Relaxed structures: amorphous La30B27Si23Al20 oxide

A learned potential made each cell by melting and quenching, and DFT then relaxed it at 0 K.

A cell of the glass, with its volume free (Al8B10La12O63Si9), relaxed in r2SCAN+rVV10:
102
Lattice="11.0817 0 0 0 11.0817 0 0 0 11.0817" pbc="T T T"
O 3.652 2.446 0.03
B 7.239 5.382 0.089
O 8.371 1.348 0.231
O 10.644 8.101 0.21
B 9.324 8.399 0.166
La 6.095 7.984 0.301
O 4.901 0.06 0.63
O 1.732 6.744 0.592
O 2.373 10.611 0.68
La 1.212 1.772 0.78
Al 2.588 5.272 0.876
O 6.19 2.352 1.129
O 8.45 8.109 1.257
Al 4.592 1.667 1.419
O 1.326 4.13 1.436
O 6.897 5.66 1.358
Si 7.644 1.78 1.59
Al 0.504 7.419 1.646
O 3.787 5.119 2.137
O 8.379 3.068 2.346
O 4.57 7.4 2.272
Si 2.051 10.159 2.269
O 10.598 2.206 2.36
O 3.145 1.885 2.488
B 9.751 3.225 2.497
B 8.84 7.6 2.496
O 1.303 8.758 2.46
O 1.084 0.269 2.731
O 7.613 0.578 2.654
B 4.565 6.073 2.708
O 10.155 7.536 2.771
O 10.183 4.479 2.882
Si 0.78 4.627 2.928
O 1.085 6.203 3.016
O 3.418 10.021 3.101
O 5.072 1.127 3.305
O 7.925 7.21 3.399
Al 4.423 8.661 3.512
B 3.726 1.332 3.634
O 6.022 9.364 3.588
Al 6.349 11.063 3.645
La 7.418 4.875 3.806
O 5.235 5.712 3.851
O 1.462 3.779 4.105
La 0.686 1.601 4.681
La 0.51 7.918 4.697
O 3.201 1.368 4.877
La 3.949 4.041 5.005
O 3.901 7.995 5.037
O 6.72 0.115 5.377
La 7.406 8.304 5.367
O 9.662 9.175 5.381
O 6.115 3.62 5.497
O 9.109 3.671 5.596
O 0.723 10.205 5.649
O 9.847 0.505 5.738
B 10.39 10.325 5.672
O 2.06 6.395 5.898
O 7.824 6.09 5.971
O 10.784 5.861 6.086
Si 3.497 7.167 6.37
B 5.9 0.064 6.488
La 8.018 1.955 6.493
Al 9.233 5.175 6.489
O 4.278 5.764 6.648
O 5.3 9.926 6.843
O 1.598 3.964 6.911
Si 1.071 5.526 6.921
O 1.482 1.635 7.168
O 5.776 1.115 7.292
La 2.797 10.703 7.298
O 3.025 8.22 7.507
O 7.695 9.289 7.517
O 5.812 7.559 7.732
B 1.706 2.827 7.752
La 6.193 5.221 7.873
Si 6.138 9.071 8.058
O 9.049 5.1 8.232
O 1.021 6.086 8.388
O 10.425 9.834 8.41
O 7.529 3.133 8.688
O 8.372 0.533 8.788
Al 8.732 9.878 8.775
O 4.792 3.366 8.874
O 2.127 2.942 9.068
O 1.521 10.079 9.149
B 0.221 10.467 9.232
O 3.812 0.133 9.391
Si 8.784 3.972 9.362
O 6.123 9.735 9.504
O 10 2.927 9.615
La 1.816 7.744 9.635
La 6.023 1.319 9.663
Si 3.506 3.477 9.824
Al 9.43 1.313 9.946
O 6.568 6.062 10.139
O 10.912 0.379 10.151
O 8.596 8.923 10.234
O 3.254 4.969 10.379
O 3.892 8.779 10.708
O 8.323 4.572 10.81
Si 3.749 10.386 10.792

A cell of the glass, with its volume free (Al8B11La11O63Si9), relaxed in r2SCAN+rVV10:
102
Lattice="10.8959 0 0 0 10.8959 0 0 0 10.8959" pbc="T T T"
O 1.81 8.61 0.034
O 0.817 6.18 0.295
O 5.016 7.576 0.381
O 10.017 8.403 0.473
O 4.389 3.483 0.605
O 7.89 1.808 0.734
Al 9.917 10.206 0.718
O 8.929 5.189 0.892
O 5.703 10.759 0.901
O 8.29 10.197 1.668
La 2.724 10.261 1.691
Al 7.07 0.637 1.824
Si 1.15 5.708 1.834
O 2.798 5.879 1.874
Si 5.35 7.459 1.975
O 6.92 7.831 2.099
Al 4.213 2.799 2.164
O 0.763 4.188 2.19
O 10.862 10.083 2.239
O 3.02 1.541 2.322
La 9.352 3.438 2.264
O 5.796 2.049 2.462
O 5.08 5.978 2.646
O 0.373 6.765 2.759
O 4.304 8.485 2.781
B 3.731 5.492 2.987
La 9.219 8.172 2.961
B 0.255 0.244 3.05
O 10.576 1.457 3.056
O 3.671 4.07 3.239
O 7.482 0.96 3.697
O 1.434 0.016 3.758
O 7.404 3.715 3.845
Si 6.535 2.375 3.879
La 1.675 2.738 4.059
O 3.308 6.281 4.24
O 10.206 3.905 4.47
O 8.918 6.586 4.516
Al 4.143 7.915 4.495
O 0.128 8.546 4.73
O 5.567 2.216 5.131
La 0.395 6.28 5.072
O 9.315 10.041 5.138
La 6.974 5.883 5.24
O 5.747 7.866 5.228
Al 8.154 0.381 5.25
O 3.302 9.206 5.298
Al 2.079 10.413 5.312
O 2.838 1.098 5.528
B 10.591 9.59 5.453
B 3.412 5.534 5.622
O 4.687 4.847 5.681
Si 9.889 3.114 5.841
O 2.224 4.726 5.785
O 8.679 1.973 5.903
O 0.399 2.437 6.206
Al 4.923 3.291 6.329
O 0.59 10.239 6.312
O 3.579 6.7 6.518
O 6.982 0.283 6.578
B 3.293 1.243 6.808
O 9.301 4.125 6.953
O 1.445 7.625 7.124
La 5.295 9.397 7.147
O 3.635 2.517 7.202
Al 7.463 1.85 7.276
B 2.83 7.461 7.341
O 6.448 3.362 7.354
O 10.679 5.99 7.384
O 8.233 6.141 7.544
O 3.36 0.119 7.576
B 9.47 5.292 7.799
La 1.324 3.67 8.016
B 0.772 6.762 8.162
O 6.977 8.102 8.227
O 3.425 8.244 8.301
B 7.706 7.006 8.473
La 1.571 9.896 8.647
O 1.794 5.919 8.721
O 8.091 1.861 8.84
O 5.054 5.076 8.828
O 0.901 1.343 8.879
Si 6.064 3.859 8.949
O 0.148 7.696 9.118
O 9.672 4.901 9.179
O 5.359 2.458 9.396
O 5.527 10.286 9.497
O 2.697 3.26 9.735
O 7.953 6.72 9.833
O 7.286 4.201 9.928
B 0.308 1.229 10.071
Si 8.672 1.421 10.241
O 8.922 10.699 10.173
Si 3.986 2.502 10.272
Si 8.512 5.211 10.267
La 3.519 5.97 10.288
O 10.174 2.094 10.512
B 5.086 0.072 10.556
O 3.872 0.841 10.592
Si 0.46 7.709 10.728
La 7.108 8.859 10.708
O 0.561 0.104 10.851

A cell of the glass, with its volume free (Al7B11La12O63Si9), relaxed in r2SCAN+rVV10:
102
Lattice="10.9533 0 0 0 10.9533 0 0 0 10.9533" pbc="T T T"
O 10.231 1.516 0.036
O 5.122 4.898 0.017
O 3.829 2.537 0.223
B 9.205 2.377 0.366
O 1.384 9.53 0.483
Si 5.262 1.834 0.599
O 7.353 9.948 0.591
O 5.257 0.191 0.683
Si 5.013 6.388 0.697
O 6.509 7.075 0.824
Si 9.44 6.382 0.903
O 10.92 5.85 1.088
O 8.415 1.925 1.389
O 8.906 7.902 1.413
La 9.352 10.62 1.559
O 5.651 2.442 2.084
O 8.313 5.76 2.114
Si 7.528 7.281 2.086
Si 1.573 9.255 2.052
O 4.473 6.186 2.204
La 2.085 5.564 2.259
O 2.248 7.813 2.308
O 0.066 9.273 2.679
O 2.668 10.29 2.658
La 4.444 8.598 2.825
La 7.799 3.464 2.94
O 6.873 8.065 3.28
B 4.953 2.566 3.354
O 3.778 2.056 3.621
O 1.007 4.15 3.566
O 8.26 0.276 3.662
O 9.814 2.605 3.879
O 0.003 0.166 4.135
O 5.789 3.316 4.19
B 10.935 9.606 4.157
Al 9.525 1.008 4.6
Si 0.017 3.518 4.598
O 5.037 9.927 4.639
La 2.329 0.536 4.692
O 1.237 9.28 4.748
O 3.508 7.182 4.825
O 9.761 9.043 4.753
La 7.441 9.653 5.255
O 7.981 3.652 5.532
O 10.133 4.608 5.518
O 1.01 6.666 5.475
O 0.759 2.472 5.602
Al 2.123 8.135 5.664
B 3.981 6.405 5.849
Al 6.222 3.201 5.93
O 7.467 7.001 5.944
B 4.601 9.751 5.934
O 6.851 1.338 6.074
O 3.263 9.565 6.161
B 8.945 4.297 6.262
O 3.353 5.23 6.26
La 9.811 7.202 6.255
O 9.183 0.887 6.378
O 4.67 2.656 6.609
O 4.952 6.973 6.654
B 7.985 1.503 6.874
Al 1.633 5.802 6.878
O 6.219 4.732 6.972
Si 6.446 6.346 6.998
O 5.499 9.842 6.971
O 0.893 0.373 7.239
Al 3.405 3.641 7.339
Al 0.862 2.437 7.353
O 2.361 7.451 7.416
O 8.731 9.274 7.396
O 1.567 4.154 7.529
O 8.94 4.779 7.524
O 0.307 8.792 7.466
Al 10.231 10.336 7.568
O 2.577 1.96 7.835
O 7.739 2.166 8.027
La 5.402 1.032 8.219
O 0.405 6.477 8.164
B 1.064 7.833 8.2
Si 2.032 0.515 8.483
O 6.702 6.786 8.551
O 3.369 10.644 8.74
O 10.8 2.483 8.784
La 4.139 8.451 8.756
O 4.106 3.978 8.896
O 9.826 0.201 9.056
La 7.283 4.267 9.273
O 1.544 8.28 9.479
B 10.695 1.183 9.612
La 8.164 8.528 9.559
La 0.097 4.68 9.725
O 5.989 9.963 9.653
O 1.132 0.701 9.785
O 6.221 2.229 10.315
O 8.949 6.18 10.33
O 10.33 8.797 10.401
B 0.712 8.874 10.428
Si 3.768 4.014 10.457
O 9.047 3.617 10.787
O 4.182 7.478 10.839
O 2.37 4.698 10.883
B 6.212 10.365 10.946

A cell of the glass, with its volume free (Al8B10La12O63Si9), relaxed in r2SCAN+rVV10:
102
Lattice="10.9245 0 0 0 10.9245 0 0 0 10.9245" pbc="T T T"
O 8.006 2.017 0.009
Al 3.628 8.06 0.152
O 3.945 9.781 0.292
La 6.767 6.093 0.4
O 10.266 7.745 0.415
O 1.931 7.999 0.394
O 0.548 0.716 0.453
O 5.691 3.838 0.7
O 0.873 5.517 0.674
B 1.495 1.589 0.881
Si 0.722 7.106 0.945
O 2.852 1.152 0.956
O 1.3 2.914 1.14
O 4.381 6.89 1.254
Si 7.819 2.201 1.617
La 10.05 9.831 1.591
O 7.417 10.038 1.568
Al 3.204 10.504 1.7
O 6.44 1.539 2.142
O 8.047 3.742 2.071
O 9.102 1.321 2.249
La 4.284 2.842 2.274
B 3.717 6.628 2.468
O 1.719 10.101 2.506
O 0.701 7.22 2.595
Al 6.297 10.625 2.778
O 4.484 10.859 2.819
O 3.404 5.351 2.867
O 6.589 6.078 2.928
La 0.676 4.619 3
O 9.315 5.923 3.245
O 3.334 7.735 3.245
Al 7.888 4.889 3.367
O 5.961 8.78 3.474
O 9.391 8.77 3.526
Si 9.831 1.402 3.704
O 10.896 0.159 3.781
B 1.383 10.565 3.812
O 2.411 3.096 3.898
Al 1.697 7.797 3.909
O 10.495 2.803 4.014
Si 6.355 7.324 4.009
Si 9.243 7.302 4.135
O 2.292 0.707 4.36
O 5.155 3.339 4.355
O 6.432 0.201 4.485
B 2.331 2.041 4.738
O 1.506 9.385 4.728
O 7.765 7.269 4.833
O 8.76 1.126 4.883
O 7.683 4.093 4.908
O 1.597 6.392 5.013
La 4.269 9.919 4.999
O 5.265 6.897 5.16
O 10.338 7.308 5.343
B 7.34 0.749 5.418
Si 6.329 3.339 5.456
La 3.525 4.943 5.486
O 10.727 4.914 5.539
B 0.297 6.206 5.802
La 10.143 9.768 6.018
O 6.834 1.946 6.07
O 2.506 2.335 6.087
La 9.661 3.122 6.407
O 7.744 10.712 6.407
O 5.661 4.216 6.667
O 5.921 9.15 6.713
O 0.389 0.978 6.764
B 7.275 9.509 6.831
Al 5.612 7.399 6.859
O 3.153 0.053 7.213
Si 1.966 1.191 7.171
O 0.531 6.538 7.237
O 3.929 6.952 7.271
O 8.264 8.725 7.284
O 2.088 4.701 7.419
O 6.84 6.625 7.716
B 1.612 5.913 7.76
Al 6.62 4.971 7.93
O 8.175 4.17 8.014
O 10.756 9.478 8.157
O 8.464 1.428 8.462
B 3.476 7.068 8.564
O 1.897 1.676 8.74
O 10.298 3.781 8.921
O 2.234 6.499 8.895
B 9.087 4.442 9.059
La 9.339 7.787 9.08
La 10.484 0.546 9.206
O 5.97 2.352 9.282
O 5.596 4.94 9.367
La 3.993 0.56 9.497
O 4.195 7.734 9.474
Si 7.323 1.429 9.559
O 6.494 0.021 9.836
La 1.529 4.039 9.896
O 8.73 5.388 9.97
O 3.706 3.044 10.144
Si 5.215 3.569 10.112
O 9.06 10.013 10.347
O 7.216 8.038 10.408
Al 7.373 9.718 10.796

A cell of the glass, with its volume free (Al8B11La11O63Si9), relaxed in r2SCAN+rVV10:
102
Lattice="10.9527 0 0 0 10.9527 0 0 0 10.9527" pbc="T T T"
La 9.234 6.9 0.242
O 10.041 1.548 0.445
O 3.971 2.629 0.407
O 8.827 9.466 0.645
O 1.465 1.936 0.671
O 2.658 8.543 0.659
La 6.786 10.6 0.943
O 0.788 5.918 0.994
O 3.963 10.851 1.184
Al 1.574 7.504 1.728
O 10.833 8.006 1.716
Al 4.129 1.537 1.826
B 0.468 4.836 1.819
O 3.059 6.321 1.801
Si 10.151 1.156 2.027
B 1.524 2.524 2.043
O 1.577 3.97 1.953
Al 9.896 9.402 2.032
Al 3.642 9.343 2.122
O 0.078 10.709 2.147
O 7.207 3.485 2.283
O 5.779 1.559 2.428
O 10.262 4.706 2.451
O 4.912 8.16 2.46
O 5.494 5.557 2.552
O 8.144 6.618 2.627
O 8.737 0.774 2.684
O 2.698 1.997 2.723
O 0.262 2.145 2.835
Si 4.34 6.633 2.766
Al 7.128 5.134 2.905
B 6.75 2.42 2.984
O 2.154 8.701 3.048
O 8.997 9.023 3.516
O 4.042 10.372 3.807
La 1.702 0.143 3.875
Si 8.828 7.433 3.889
O 7.107 2.183 4.316
O 3.804 6.697 4.304
O 10.142 6.748 4.507
O 7.589 4.849 4.591
B 4.895 0.114 4.676
La 10.066 4.318 4.7
O 6.132 10.538 4.891
O 7.661 7.552 5.088
La 8.455 0.004 5.195
La 1.676 7.429 5.218
O 10.781 0.335 5.315
La 5.268 8.236 5.311
O 4.301 1.149 5.388
Al 6.982 3.472 5.505
O 1.21 5.104 5.47
O 1.474 9.704 5.819
O 3.12 3.356 6.071
B 7.561 6.767 6.254
B 0.591 10.633 6.295
O 5.621 3.218 6.545
Si 4.271 2.316 6.567
O 0.598 2.909 6.569
O 8.373 3.354 6.553
Si 1.767 4.047 6.566
O 6.35 6.375 6.657
O 9.334 9.288 6.819
O 3.375 7.559 6.991
O 8.66 6.622 7.088
O 0.25 7.347 7.26
O 5.347 9.194 7.367
O 9.155 1.262 7.469
Si 9.665 7.882 7.527
O 0.672 0.207 7.551
B 8.579 2.574 7.732
Al 10.877 1.843 7.779
O 3.84 1.703 8.004
O 1.897 4.818 8.017
Si 4.262 8.308 8.124
Al 0.973 6.263 8.417
O 9.75 3.228 8.469
O 7.402 2.613 8.613
La 6.672 5.179 8.73
O 9.485 8.131 9.124
O 3.298 9.254 9.102
O 4.982 7.25 9.202
O 10.554 5.673 9.291
La 9.757 10.433 9.398
O 0.539 1.597 9.482
B 7.069 1.705 9.575
La 2.723 0.651 9.672
Si 9.914 4.256 9.71
O 1.906 7.063 9.661
O 7.689 0.551 9.87
O 4.957 4.178 9.946
O 0.996 9.722 10.019
B 5.966 7.781 10.127
Si 2.138 8.611 10.083
O 8.496 4.67 10.318
O 5.958 1.958 10.392
O 6.966 6.881 10.365
B 5.029 2.967 10.531
O 5.867 9.015 10.623
O 0.121 3.626 10.668
B 0.284 2.179 10.8
La 2.675 4.823 10.893

A cell of the glass, with its volume free (Al8B10La12O63Si9), relaxed in r2SCAN+rVV10:
102
Lattice="11.0843 0 0 0 11.0843 0 0 0 11.0843" pbc="T T T"
B 4.579 7.368 0.059
O 1.699 1.171 0.161
Al 7.151 6.541 0.213
O 7.187 1.638 0.278
Al 9.069 1.85 0.455
O 8.291 5.191 0.483
O 1.633 4.117 0.695
O 2.873 9.932 1.063
O 1.15 7.708 1.193
O 7.66 7.753 1.343
Si 1.918 0.099 1.375
O 4.17 7.553 1.384
B 8.04 4.367 1.582
O 6.494 10.326 1.597
La 5.279 1.08 1.704
O 8.643 3.158 1.677
O 9.407 9.708 1.746
Al 2.717 8.336 1.791
B 10.249 10.763 1.846
O 9.82 1.006 1.878
La 9.865 7.093 1.944
O 0.539 10.589 1.969
Si 1.111 4.465 2.191
O 10.647 4.868 2.351
O 2.825 0.891 2.512
O 7.237 4.872 2.551
O 1.161 3.058 3.021
O 2.045 5.553 2.963
O 5.045 3.074 3.155
La 7.323 9.204 3.212
O 2.664 8.037 3.599
La 9.957 2.737 3.679
Al 2.107 1.814 3.773
O 0.172 7.265 3.911
O 6.347 0.366 4.025
Al 6.493 4.175 3.988
Si 1.715 6.759 3.999
O 7.576 2.762 4.396
B 4.381 3.229 4.358
O 10.118 9.302 4.492
O 8.977 7.239 4.617
O 8.904 0.558 4.688
O 0.875 1.063 4.728
O 3.228 2.638 4.8
Si 7.353 1.229 4.897
B 10.352 7.895 4.926
O 5.07 4.068 5.179
O 7.141 5.347 5.195
O 6.046 8.504 5.279
O 9.683 4.896 5.536
O 2.019 6.306 5.528
Si 9.534 10.36 5.534
Si 8.494 6.05 5.631
La 3.627 8.605 5.863
O 2.108 10.149 5.919
Si 1.113 0.297 6.158
O 10.624 2.87 6.207
O 10.781 7.743 6.237
O 8.229 9.728 6.254
O 7.203 1.365 6.512
B 9.768 3.874 6.491
Si 6.689 9.277 6.548
O 10.62 10.932 6.611
O 5.674 10.509 6.815
La 1.902 3.657 6.994
Al 0.982 6.842 6.952
O 8.341 6.515 7.203
O 1.7 1.253 7.317
La 6.148 3.703 7.32
B 6.276 0.553 7.558
O 8.944 3.821 7.58
O 2.353 7.721 7.629
O 5.292 1.5 7.901
O 0.519 5.442 7.896
O 6.634 8.389 7.902
O 3.914 3.885 7.997
O 5.943 5.813 8.249
La 9.144 1.423 8.346
Si 7.114 6.881 8.261
O 7.225 0.119 8.547
La 3.45 1.172 9.087
O 3.542 9.703 9.232
Al 2.566 8.244 9.265
O 7.327 3.019 9.447
O 1.9 3.1 9.363
La 9.756 5.137 9.471
O 7.88 6.965 9.702
O 1.022 8.485 9.978
La 3.818 4.732 10.109
O 3.421 7.051 10.213
B 4.591 9.749 10.159
O 9.273 0.479 10.354
B 6.552 2.48 10.431
O 5.038 10.989 10.496
O 10.312 2.896 10.551
O 5.265 8.617 10.569
O 5.191 2.735 10.651
La 7.502 10.025 10.664
Al 0.985 2.753 10.785
O 10.653 6.81 10.827
B 0.631 7.685 10.982
O 5.488 6.204 11.059
